Relaxed structures: amorphous SiO2/HfO2 with an oxide layer of 75% Sn and 25% Po

Each slab has the added oxide between SiO2 below and HfO2 above. Learned potentials melted, quenched and relaxed it. DFT then relaxed only its middle, for up to 12 steps.

A slab (Hf24O112Po2Si24Sn6), relaxed in r2SCAN:
168
Lattice="10.5 0 0 0 10.5 0 0 0 29" pbc="T T F"
O 4.412 6.795 5.024
O 7.144 5.593 5.125
O 6.762 8.245 5.163
O 9.366 8.758 5.172
O 7.743 0.365 5.358
O 1.712 7.989 5.354
Si 6.051 6.814 5.539
O 9.973 4.476 5.606
O 1.966 5.513 5.56
Si 2.872 6.86 5.744
Si 7.913 9.271 5.752
O 7.751 3.126 5.903
Si 8.308 4.665 5.929
O 5.55 1.588 6.033
Si 0.274 8.526 5.992
Si 7.18 1.645 6.233
Si 0.908 4.649 6.465
O 0.64 10.018 6.483
O 3.124 0.401 6.584
O 1.903 3.441 6.989
Si 4.538 0.977 7.151
O 5.881 6.712 7.151
O 10.245 7.582 7.191
O 8.402 5.485 7.326
O 3.268 7.054 7.322
O 7.734 9.245 7.401
Si 1.796 0.036 7.454
O 4.245 4.676 7.526
O 7.498 1.3 7.811
O 0.429 5.288 7.898
Si 4.544 6.226 7.909
Si 3.195 3.532 8
Si 9.655 6.299 7.976
O 5.365 10.351 8.002
O 4.045 2.17 8.109
O 1.057 1.199 8.348
Si 6.973 10.341 8.36
O 2.264 9.379 8.499
O 2.394 3.415 9.428
O 9.248 6.737 9.449
O 4.465 6.133 9.503
Si 1.633 1.991 9.691
O 7.307 10.046 9.892
Si 2.574 9.742 10.088
O 2.633 0.834 10.23
O 5.891 7.852 10.31
Si 4.598 6.926 10.904
Si 6.958 8.85 10.933
O 1.369 8.974 10.883
O 3.93 9.312 10.944
O 0.656 2.269 10.973
Si 9.136 6.776 11.051
O 2.968 6.932 11.34
O 8.392 8.23 11.432
O 8.214 5.619 11.615
O 0.181 6.752 11.609
Si 1.556 7.611 11.741
O 4.708 1.095 11.916
O 5.99 3.453 11.918
O 5.285 6.352 12.237
O 6.275 9.539 12.252
Si 4.683 10.073 12.251
Si 1.347 2.238 12.474
O 2.645 3.178 12.55
O 1.622 0.661 12.787
Sn 6.671 5.048 12.768
Sn 4.527 2.755 13.021
O 1.567 7.996 13.35
Po 8.647 10.362 13.457
O 0.279 2.73 13.595
O 3.997 9.471 13.627
Sn 1.877 9.814 14.123
O 4.892 4.492 14.243
O 7.886 4.864 14.254
O 8.043 1.516 14.419
O 4.492 1.526 14.524
O 7.774 9.158 14.704
O 10.33 9.926 14.717
Po 1.908 6.112 15.043
Si 0.584 3.087 15.167
O 0.228 4.709 15.341
O 4.112 7.159 15.343
O 2.068 2.713 15.61
O 9.204 7.012 15.72
Sn 4.481 9.013 15.783
O 2.747 10.121 15.866
Si 8.409 1.84 15.99
O 9.949 2.346 16.045
Hf 8.511 5.23 16.009
Hf 4.817 5.222 16.081
O 1.267 7.633 16.119
Sn 3.723 1.709 16.267
O 6.606 6.115 16.325
Hf 9.191 8.822 16.279
O 5.438 0.052 16.477
O 7.576 3.147 16.467
O 2.776 5.52 16.77
O 8.25 0.516 16.908
O 4.795 3.308 16.901
O 7.601 8.526 17.544
O 0.133 5.479 18.011
O 5.074 8.434 17.955
O 10.265 8.493 17.984
O 3.215 0.991 18.09
O 7.964 5.196 18.166
Hf 1.337 7.063 18.187
Hf 6.629 10.245 18.213
Hf 6.585 3.488 18.275
O 5.314 5.271 18.263
O 0.724 1.123 18.352
Hf 6.689 6.889 18.423
O 5.929 1.611 18.508
O 2.253 9.023 18.538
Si 1.834 0.088 18.976
O 8.349 2.929 19.175
O 2.958 6.734 19.43
O 8.356 10.397 19.53
Hf 9.765 1.632 19.645
Hf 9.555 5.126 19.581
Hf 4.238 1.728 19.73
O 3.102 3.366 19.674
Hf 4.005 8.64 19.724
Hf 4.037 5.056 19.814
O 8.236 7.055 19.769
Sn 9.437 8.683 19.789
O 5.516 10.128 20.018
O 0.294 6.936 20.115
O 2.956 0.098 20.24
O 0.161 3.443 20.197
O 5.617 3.508 20.182
O 5.473 6.999 20.165
O 0.446 10.185 20.195
O 4.403 1.644 21.83
O 9.657 1.643 21.806
O 4.403 5.143 21.828
O 9.656 5.142 21.806
O 4.402 8.643 21.829
O 9.656 8.642 21.806
O 1.685 1.636 22.015
O 6.93 1.645 22.013
O 1.684 5.138 22.012
O 6.93 5.143 22.014
O 1.685 8.639 22.015
O 6.928 8.644 22.016
Hf 0.571 3.387 22.291
Hf 5.815 3.393 22.312
Hf 0.57 6.888 22.291
Hf 5.815 6.892 22.311
Hf 0.571 10.388 22.294
Hf 5.815 10.394 22.311
Hf 3.151 1.637 23.413
Hf 8.408 1.642 23.393
Hf 3.15 5.137 23.41
Hf 8.408 5.141 23.393
Hf 3.151 8.637 23.413
Hf 8.406 8.642 23.393
O 2.003 3.388 23.828
O 4.446 3.391 23.787
O 7.261 3.394 23.829
O 9.701 3.389 23.762
O 2.003 6.887 23.829
O 4.446 6.889 23.786
O 7.261 6.892 23.828
O 9.7 6.893 23.76
O 2.002 10.387 23.834
O 4.446 10.391 23.785
O 7.259 10.395 23.828
O 9.698 10.392 23.761

A slab (Hf24O112Po2Si24Sn6), relaxed in r2SCAN:
168
Lattice="10.5 0 0 0 10.5 0 0 0 29" pbc="T T F"
O 4.008 6.889 5.231
O 0.987 2.714 5.369
O 1.86 5.415 5.358
O 1.375 8.033 5.415
O 0.278 0.039 5.562
O 5.607 4.732 5.601
O 6.736 7.254 5.616
Si 2.464 6.873 5.828
O 9.162 8.438 5.769
Si 5.41 6.345 5.925
O 5.872 1.86 5.952
Si 0.933 4.253 5.991
O 9.908 4.815 6.096
Si 0.179 8.973 6.068
Si 1.073 1.298 6.221
O 6.916 9.828 6.215
O 2.594 0.757 6.442
Si 6.163 3.413 6.419
O 7.766 3.491 6.437
Si 7.649 8.38 6.407
Si 6.219 0.589 6.949
Si 8.824 4.387 7.237
O 2.664 7.051 7.448
O 1.383 4.031 7.52
O 5.21 6.527 7.524
O 4.829 0.07 7.645
O 0.377 8.959 7.667
O 0.527 1.597 7.751
Si 3.307 0.58 7.897
O 5.564 3.476 7.919
O 8.032 5.595 7.917
O 7.77 8.082 8.017
O 7.292 1.156 8.061
Si 3.836 6.4 8.375
O 3.392 2.081 8.52
Si 0.557 3.048 8.499
O 9.531 3.603 8.477
O 3.46 4.846 8.498
Si 4.21 3.451 8.783
O 2.446 10.055 8.859
Si 8.048 6.815 8.969
Si 1.109 9.22 9.072
O 9.532 6.771 9.625
Si 7.264 0.76 9.667
O 1.389 7.771 9.725
O 4.001 7.193 9.76
O 1.004 2.818 10.021
O 6.741 9.776 9.958
O 7.07 6.893 10.242
O 0.293 10.027 10.189
O 4.588 3.592 10.338
O 8.701 0.966 10.387
Si 0.409 6.715 10.393
O 6.26 1.705 10.507
O 1.12 5.294 10.509
Si 9.683 0 11.229
Si 5.817 3.075 11.184
Si 0.981 3.849 11.277
O 7.089 4.085 11.326
Si 4.036 7.182 11.384
Sn 6.932 8.484 11.42
O 8.92 9.103 11.729
O 4.091 5.68 11.894
O 5.111 8.237 11.942
O 10.021 3.838 12.043
O 0.23 7.122 12.011
O 2.704 7.884 12.1
O 2.139 3.563 12.303
O 10.246 0.728 12.552
O 5.253 2.879 12.718
O 8.369 6.158 12.813
Po 8.263 4.232 12.949
Si 1.582 7.229 13.003
Hf 3.459 4.577 13.484
Hf 9.28 7.839 13.497
O 7.324 8.404 13.523
O 6.862 0.904 13.753
O 1.943 5.903 13.823
Si 5.522 1.811 13.955
O 4.282 0.827 14.063
O 0.797 8.126 14.116
O 4.747 5.807 14.446
O 1.565 10.456 14.637
Po 10.35 0.864 14.654
O 9.164 9.676 14.724
O 2.888 3.421 15.041
Sn 7.041 9.806 14.98
O 5.668 2.824 15.201
O 5.222 8.982 15.242
O 9.678 6.664 15.268
Hf 3.408 10.066 15.263
O 7.91 4.653 15.492
O 2.958 7.986 15.691
Sn 4.794 6.97 15.941
Sn 1.117 7.214 16.03
O 8.109 1.722 16.187
Si 8.612 5.895 16.281
Sn 3.908 3.069 16.617
O 3.196 0.875 16.708
O 7.497 7.018 16.673
Hf 7.049 3.301 16.824
O 1.825 5.628 16.903
O 7.357 9.813 16.944
O 5.062 4.952 17.013
O 0.058 0.723 17.052
O 9.529 5.232 17.444
O 0.308 8.39 17.398
O 5.459 2.151 17.599
O 5.185 7.856 17.671
Hf 8.727 0.751 17.834
Hf 1.726 0.118 18.216
Hf 7.159 8.067 18.405
O 2.814 9.017 18.361
O 3.326 3.741 18.459
O 7.101 4.615 18.46
O 8.499 2.581 18.631
Sn 1.801 5.084 18.806
O 8.519 9.502 19.007
Hf 5.14 4.873 19.117
O 8.559 6.872 19.229
O 2.846 1.249 19.288
Hf 9.025 4.573 19.259
O 3.42 6.208 19.324
Hf 10.134 8.219 19.295
Hf 4.751 1.295 19.352
O 0.444 3.745 19.392
Hf 4.138 8.09 19.403
O 5.519 9.906 19.644
O 0.697 6.538 19.778
O 5.895 6.773 19.785
O 0.602 9.998 19.759
O 5.593 3.054 19.928
O 9.788 1.32 21.44
O 9.791 4.822 21.437
O 9.787 8.33 21.437
O 4.537 1.317 21.451
O 4.537 4.816 21.451
O 4.533 8.323 21.452
O 1.819 1.321 21.642
O 7.065 1.318 21.645
O 1.82 4.818 21.639
O 7.065 4.821 21.637
O 1.816 8.322 21.644
O 7.063 8.321 21.638
Hf 0.705 3.069 21.922
Hf 5.952 3.069 21.931
Hf 0.706 6.57 21.92
Hf 5.951 6.57 21.932
Hf 0.703 10.072 21.925
Hf 5.949 10.069 21.934
Hf 3.289 1.317 23.037
Hf 8.543 1.319 23.027
Hf 3.288 4.815 23.035
Hf 8.541 4.821 23.022
Hf 3.287 8.319 23.038
Hf 8.54 8.321 23.023
O 4.585 3.065 23.407
O 9.836 3.071 23.393
O 4.586 6.568 23.407
O 9.838 6.573 23.39
O 4.585 10.069 23.413
O 9.836 10.072 23.4
O 2.141 3.07 23.458
O 7.396 3.073 23.453
O 2.143 6.567 23.453
O 7.397 6.572 23.451
O 2.141 10.071 23.458
O 7.395 10.068 23.456

A slab (Hf24O112Po2Si24Sn6), relaxed in r2SCAN:
168
Lattice="10.5 0 0 0 10.5 0 0 0 29" pbc="T T F"
O 7.545 0.778 5.136
O 10.329 0.141 5.252
O 1.851 8.677 5.364
O 4.796 1.503 5.48
O 2.276 0.732 5.63
O 6.737 3.185 5.648
O 2.401 5.958 5.582
Si 8.825 0.057 5.865
Si 6.364 1.635 5.893
O 4.416 7.71 5.865
O 8.548 8.969 5.86
Si 2.773 7.508 6.018
Si 1.202 10.078 5.958
O 2.776 3.269 6.14
O 6.147 5.694 6.06
Si 3.366 1.736 6.247
O 0.393 4.509 6.596
Si 2.027 4.667 6.55
Si 6.69 4.343 6.761
O 9.346 6.672 6.801
Si 5.548 6.995 6.822
Si 8.456 7.984 7.126
O 8.212 4.478 7.303
O 6.854 7.806 7.334
O 8.913 0.657 7.397
Si 9.656 5.201 7.412
O 6.475 1.238 7.476
O 0.888 9.844 7.548
O 2.497 7.604 7.617
O 3.584 1.217 7.763
O 5.593 3.934 7.903
O 2.55 5.073 8.038
O 4.798 6.534 8.182
O 9.142 8.653 8.43
Si 7.773 1.135 8.459
Si 3.217 6.475 8.528
Si 0.05 9.358 8.85
O 10.115 5.268 8.959
O 7.764 2.627 9.107
Si 3.773 1.666 9.307
Si 6.242 3.238 9.268
O 7.377 0.071 9.6
O 10.18 0.269 9.574
O 3.069 3.097 9.598
O 5.307 1.99 9.694
O 1.022 8.58 9.822
O 10.416 2.783 10.139
O 2.8 6.761 10.053
Si 0.037 4.388 10.321
O 3.124 0.641 10.395
O 6.339 4.39 10.391
Si 10.191 1.307 10.791
O 1.547 4.688 10.821
Si 1.772 7.694 10.928
Si 2.859 3.787 11.043
O 8.596 9.018 11.189
Si 7.745 10.416 11.174
O 8.761 1.159 11.534
O 4.089 4.655 11.658
O 9.734 4.79 11.704
O 0.846 0.818 11.801
Si 2.45 1.029 11.845
O 0.507 7.18 11.846
Si 5.683 4.25 11.878
O 2.831 8.376 11.925
O 2.655 2.609 12.133
Po 8.954 7.34 12.209
O 6.535 10.484 12.22
O 5.818 2.721 12.335
O 6.372 5.319 12.873
O 3.004 0.177 13.071
Si 10.188 4.462 13.3
O 9.961 2.883 13.42
Si 2.948 9.074 13.393
Sn 6.513 1.402 13.635
O 1.129 5.006 13.819
O 8.688 8.252 13.893
O 9.04 5.311 14.113
O 4.303 8.664 14.162
O 1.689 8.592 14.256
Po 3.01 5.684 14.434
O 8.157 0.71 14.525
Sn 7.182 4.901 14.656
O 6.458 3.1 14.891
O 5.048 0.951 14.965
Sn 10.056 1.667 14.963
O 10.35 10.237 15.299
O 3.541 4.003 15.387
Hf 8.463 9.318 15.615
O 1.296 2.313 15.74
O 6.251 6.184 15.693
O 6.581 8.948 15.886
Sn 4.772 9.604 15.905
O 2.614 6.69 16.05
Hf 1.151 8.859 16.199
Hf 4.795 2.582 16.268
O 9.681 7.944 16.481
O 9.235 2.32 16.593
O 3.024 9.469 16.756
Hf 1.69 3.454 17.28
O 6.211 3.116 17.474
O 5.066 0.526 17.56
O 0.931 5.258 17.573
O 8.152 5.294 17.608
O 4.556 5.342 17.734
Hf 6.292 6.441 17.684
O 0.7 10.208 17.742
O 8.165 10.434 17.71
O 3.545 2.9 17.891
O 1.232 7.692 17.949
O 4.837 7.921 18.03
Hf 9.984 1.308 18.15
Hf 9.848 6.515 18.124
Hf 2.995 6.623 18.247
Sn 6.72 1.361 18.486
O 7.635 7.654 18.497
O 0.831 2.558 18.714
O 8.445 2.278 19.087
Hf 4.615 3.999 19.34
Hf 4.337 9.535 19.301
Hf 7.98 4.184 19.378
Hf 1.138 9.183 19.436
Sn 8.266 9.218 19.45
O 9.91 8.022 19.559
O 6.267 5.332 19.661
O 2.929 8.096 19.666
O 2.761 0.103 19.798
O 2.998 5.289 19.753
O 9.551 5.333 19.793
O 6.357 10.248 19.783
O 9.806 0.065 19.879
O 6.01 2.616 19.895
O 1.024 4.137 21.506
O 4.526 4.137 21.503
O 8.028 4.139 21.501
O 1.018 9.389 21.498
O 4.527 9.387 21.498
O 8.037 9.389 21.498
O 1.025 1.416 21.693
O 4.526 1.412 21.694
O 8.028 1.415 21.69
O 1.023 6.663 21.694
O 4.524 6.662 21.695
O 8.025 6.665 21.69
Hf 2.773 0.301 21.982
Hf 6.278 0.3 21.98
Hf 9.776 0.296 21.983
Hf 2.772 5.548 21.988
Hf 6.276 5.549 21.985
Hf 9.773 5.546 21.986
Hf 1.025 2.882 23.088
Hf 4.526 2.884 23.085
Hf 8.028 2.882 23.084
Hf 1.022 8.136 23.082
Hf 4.525 8.134 23.082
Hf 8.027 8.134 23.081
O 2.771 9.428 23.45
O 6.278 9.427 23.45
O 2.775 1.736 23.509
O 6.277 1.735 23.508
O 9.775 1.731 23.511
O 2.775 4.177 23.461
O 6.277 4.176 23.456
O 9.771 4.174 23.46
O 2.774 6.988 23.51
O 6.276 6.987 23.509
O 9.772 6.983 23.51
O 9.776 9.426 23.461

A slab (Hf24O112Po2Si24Sn6), relaxed in r2SCAN:
168
Lattice="10.5 0 0 0 10.5 0 0 0 29" pbc="T T F"
O 3.939 5.173 5.135
O 6.318 6.711 5.112
O 8.316 8.392 5.291
O 9.181 1.003 5.432
O 1.421 1.264 5.366
O 1.202 4.577 5.431
O 3.978 0.631 5.567
O 8.992 4.563 5.629
O 10.44 6.802 5.638
O 5.67 9.144 5.599
O 0.269 9.429 5.567
O 6.534 1.057 5.791
Si 5.37 5.598 5.804
Si 0.126 0.5 5.95
Si 6.825 8.054 5.874
O 6.305 4.277 5.96
Si 2.709 4.539 6.023
Si 9.786 8.22 5.997
Si 10.389 5.257 6.111
Si 5.329 0.082 6.241
Si 2.78 1.459 6.235
O 3.137 3.019 6.32
Si 7.97 1.132 6.514
Si 7.769 4.099 6.619
O 8.038 2.604 7.149
O 4.993 6.322 7.205
O 2.613 5.385 7.407
O 7.034 8.044 7.502
O 0.086 0.824 7.562
O 9.595 8.329 7.613
O 8.042 10.459 7.626
O 2.591 0.856 7.736
O 10.423 5.112 7.746
O 5.168 0.045 7.864
O 7.86 4.992 7.968
Si 3.793 6.082 8.248
Si 8.206 8.943 8.191
Si 1.27 0.757 8.663
Si 9.235 4.966 8.838
O 3.746 7.472 9.148
Si 4.992 0.777 9.29
O 4.22 2.205 9.278
O 4.108 4.893 9.33
O 1.087 2.072 9.556
O 1.264 9.975 9.667
O 9.29 3.614 9.761
O 8.034 8.928 9.764
O 9.173 6.189 9.904
O 4.125 10.12 9.977
O 6.368 1.015 10.119
Si 4.049 3.535 10.197
Si 4.179 8.527 10.347
O 6.739 5.665 10.858
O 2.611 3.483 11.044
O 5.693 8.324 10.958
Si 1.503 2.304 11.091
Si 7.289 8.708 11.181
Si 1.806 9.85 11.214
O 5.183 3.532 11.316
Si 8.239 6.049 11.253
Si 9.207 3.345 11.366
O 2.931 8.685 11.39
O 2.091 0.909 11.688
Si 6.897 1.099 11.658
O 8.119 2.197 11.764
O 0.177 2.815 11.896
O 8.11 7.525 11.947
O 7.494 10.1 11.998
O 8.935 4.793 12.077
O 3.734 6.296 12.136
O 0.692 9.292 12.249
Sn 5.394 5.246 12.251
O 5.701 1.311 12.719
Po 2.164 5.421 13.296
O 3.852 4.347 13.849
Si 0.899 8.725 13.773
O 6.438 5.34 13.892
O 1.726 7.356 13.967
O 9.81 8.666 14.191
Sn 5.435 1.201 14.645
O 1.48 9.984 14.676
Po 9.477 0.519 14.778
O 9.346 5.983 14.91
O 4.655 9.913 15.016
O 7.517 0.735 15.128
O 1.488 4.521 15.115
O 6.301 2.906 15.24
Sn 5.219 4.644 15.301
O 3.634 1.812 15.479
O 9.429 2.568 15.475
O 4.654 6.453 15.759
Sn 9.119 7.713 15.837
Sn 10.157 4.493 15.874
O 7.227 8.302 15.921
Hf 5.249 8.235 16.042
Sn 2.786 0.059 16.121
O 9.482 9.832 16.432
Hf 7.621 2.453 16.791
O 8.309 4.373 16.939
O 3.214 8.749 16.857
O 4.905 3.893 17.146
O 0.063 7.418 17.134
O 1.484 1.301 17.173
O 6.584 0.79 17.532
Hf 3.116 2.676 17.732
O 0.148 4.479 17.837
O 3.957 0.877 17.86
O 9.124 1.408 17.876
O 5.361 8.197 18.011
Hf 8.179 10.085 18.105
O 8.35 8.064 18.447
O 3.112 4.609 18.57
O 6.993 3.197 18.751
Hf 3.191 8.265 18.829
Hf 8.619 4.484 18.937
O 1.557 9.415 18.93
Hf 0.35 1.216 19.003
Hf 0.025 7.982 19.017
Hf 5.248 4.577 19.083
Hf 5.42 0.811 19.22
O 6.999 5.767 19.173
O 1.778 6.802 19.245
O 1.746 2.67 19.3
Hf 1.318 4.79 19.399
Hf 6.545 7.743 19.482
O 4.505 2.701 19.643
O 6.867 9.845 19.635
O 9.672 9.963 19.592
O 4.574 6.492 19.739
O 9.681 2.916 19.788
O 9.752 6.095 19.753
O 4.237 9.732 19.809
O 0.412 1.04 21.359
O 5.663 1.041 21.361
O 0.413 4.55 21.356
O 5.663 4.546 21.36
O 0.414 8.048 21.358
O 5.663 8.047 21.36
O 3.135 1.051 21.554
O 8.385 1.052 21.554
O 3.136 4.55 21.555
O 8.384 4.55 21.553
O 3.135 8.049 21.553
O 8.387 8.049 21.554
Hf 4.25 2.8 21.847
Hf 9.498 2.802 21.843
Hf 4.25 6.301 21.844
Hf 9.501 6.3 21.841
Hf 4.251 9.8 21.843
Hf 9.501 9.8 21.841
Hf 1.665 1.047 22.943
Hf 6.915 1.047 22.945
Hf 1.664 4.549 22.942
Hf 6.915 4.549 22.945
Hf 1.665 8.048 22.943
Hf 6.917 8.048 22.944
O 0.372 2.801 23.312
O 5.622 2.799 23.318
O 0.371 6.301 23.315
O 5.622 6.303 23.316
O 0.371 9.8 23.315
O 5.622 9.8 23.316
O 2.812 2.799 23.37
O 8.063 2.801 23.37
O 2.812 6.299 23.368
O 8.064 6.298 23.369
O 2.812 9.799 23.367
O 8.063 9.799 23.367

A slab (Hf24O112Po2Si24Sn6), relaxed in r2SCAN:
168
Lattice="10.5 0 0 0 10.5 0 0 0 30" pbc="T T F"
O 1.486 5.811 5.431
O 1.448 0.438 5.725
O 2.027 2.975 5.687
O 0.643 8.482 5.788
O 9.312 0.175 6.106
O 3.98 1.221 6.103
Si 1.259 4.335 6.145
O 10.128 4.132 6.184
O 6.756 0.891 6.268
Si 1.515 7.2 6.34
O 5.111 9.277 6.349
Si 0.287 9.986 6.347
Si 2.407 1.551 6.421
O 3.102 7.544 6.554
Si 5.26 0.381 6.673
Si 8.188 0.898 7.08
Si 4.492 8.036 7.232
O 8.543 2.497 7.407
Si 9.067 4.085 7.44
O 7.865 5.227 7.361
O 5.612 6.841 7.428
O 1.867 4.511 7.648
O 0.76 6.857 7.747
O 0.387 9.993 7.97
O 2.063 1.444 8.051
Si 6.961 6.324 8.226
O 5.217 0.581 8.274
O 8.077 10.421 8.425
Si 0.943 5.465 8.568
O 10.018 4.666 8.691
O 7.754 7.709 8.659
O 4.125 8.691 8.689
Si 0.948 0.635 8.972
Si 7.759 9.175 9.355
Si 4.861 9.972 9.382
O 10.374 1.667 9.572
O 6.662 5.455 9.559
O 6.291 9.432 9.998
O 1.419 5.715 10.114
O 9.041 9.166 10.324
O 1.21 10.15 10.291
O 4.003 0.016 10.582
O 4.56 4.347 10.574
O 2.512 2.188 10.851
Si 5.911 5.189 10.952
Si 10.369 9.695 11.104
Si 3.574 3.37 11.424
Si 2.026 5.836 11.622
O 5.732 6.688 11.588
Si 3.413 1.022 11.659
Po 10.255 2.489 11.716
O 3.206 6.916 11.665
O 0.215 8.332 11.909
O 6.69 4.348 12.072
O 2.557 4.394 12.124
O 9.925 0.351 12.174
O 4.454 2.205 12.154
O 8.245 2.188 12.425
O 9.278 4.464 12.453
Si 4.532 7.192 12.559
Po 9.128 7.25 12.615
O 2.756 0.176 12.841
O 1.003 6.224 12.825
O 8.014 8.843 12.813
Si 7.909 3.738 12.963
O 4.516 8.738 12.989
O 0.945 2.431 13.415
Hf 8.202 0.158 13.726
O 6.341 0.571 13.833
Si 3.311 9.496 13.822
O 4.585 6.296 13.918
O 2.117 8.426 14.064
Si 1.23 7.094 14.225
O 10.108 7.54 14.424
O 7.657 3.82 14.554
O 9.396 1.515 14.734
O 4.574 2.732 14.807
Si 0.421 2.103 14.915
O 7.506 6.771 15.192
O 3.89 10.095 15.181
O 1.682 6.18 15.396
O 8.205 9.491 15.409
Hf 5.362 0.967 15.482
Sn 5.643 6.474 15.542
O 1.341 1.076 15.741
O 10.488 3.483 15.75
Si 4.071 3.454 16.134
O 7.225 1.516 16.238
Hf 8.503 3.027 16.245
Sn 8.967 7.711 16.315
O 2.572 3.835 16.415
O 4.964 4.843 16.535
Hf 0.993 5.034 16.939
O 9.769 6.049 16.927
O 4.817 7.42 17.061
O 10.095 9.245 17.08
O 5.883 10.072 17.059
O 4.616 2.3 17.193
O 9.572 1.457 17.315
Hf 8.041 10.404 17.279
Hf 1.009 0.114 17.461
O 2.142 6.293 18.107
O 7.913 8.248 18.063
O 2.426 9.195 18.063
O 8.152 3.596 18.206
Sn 4.197 5.864 18.334
Hf 4.532 9.226 18.284
O 2.245 1.352 18.655
O 0.418 3.945 18.693
O 7.733 0.811 19.044
Sn 4.07 2.293 19.116
O 3.424 4.211 19.165
O 6.033 5.741 19.172
O 0.017 0.326 19.343
Hf 9.526 2.249 19.262
O 4.667 0.426 19.448
O 3.946 7.519 19.517
Hf 2.06 7.713 19.716
O 5.901 8.981 19.8
Sn 7.12 4.213 19.97
Hf 7.449 7.752 19.962
O 5.829 2.632 20.067
Sn 1.624 4.087 20.334
Hf 6.494 0.426 20.48
Hf 1.547 0.775 20.522
O 0.45 2.503 20.745
O 8.095 5.903 20.665
O 2.939 2.396 20.837
O 8.267 2.693 20.774
O 1.93 5.981 20.784
O 2.357 9.424 20.77
O 8.07 9.427 20.836
O 4.594 0.699 22.431
O 9.841 0.708 22.419
O 4.598 4.202 22.429
O 9.843 4.206 22.423
O 4.598 7.694 22.434
O 9.845 7.703 22.424
O 2.067 0.694 22.615
O 7.314 0.709 22.623
O 2.068 4.194 22.617
O 7.316 4.211 22.628
O 2.072 7.693 22.622
O 7.316 7.706 22.626
Hf 3.184 2.446 22.908
Hf 8.429 2.458 22.908
Hf 3.186 5.942 22.912
Hf 8.431 5.957 22.912
Hf 3.184 9.445 22.913
Hf 8.429 9.458 22.906
Hf 0.594 0.696 24.003
Hf 5.845 0.704 24.017
Hf 0.595 4.194 24.006
Hf 5.845 4.204 24.018
Hf 0.596 7.695 24.007
Hf 5.847 7.701 24.021
O 1.743 2.443 24.43
O 4.551 2.454 24.386
O 6.994 2.455 24.439
O 9.801 2.454 24.379
O 1.74 5.941 24.431
O 4.548 5.946 24.394
O 6.993 5.958 24.444
O 9.799 5.952 24.385
O 1.739 9.444 24.43
O 4.548 9.451 24.392
O 6.991 9.455 24.436
O 9.798 9.458 24.377
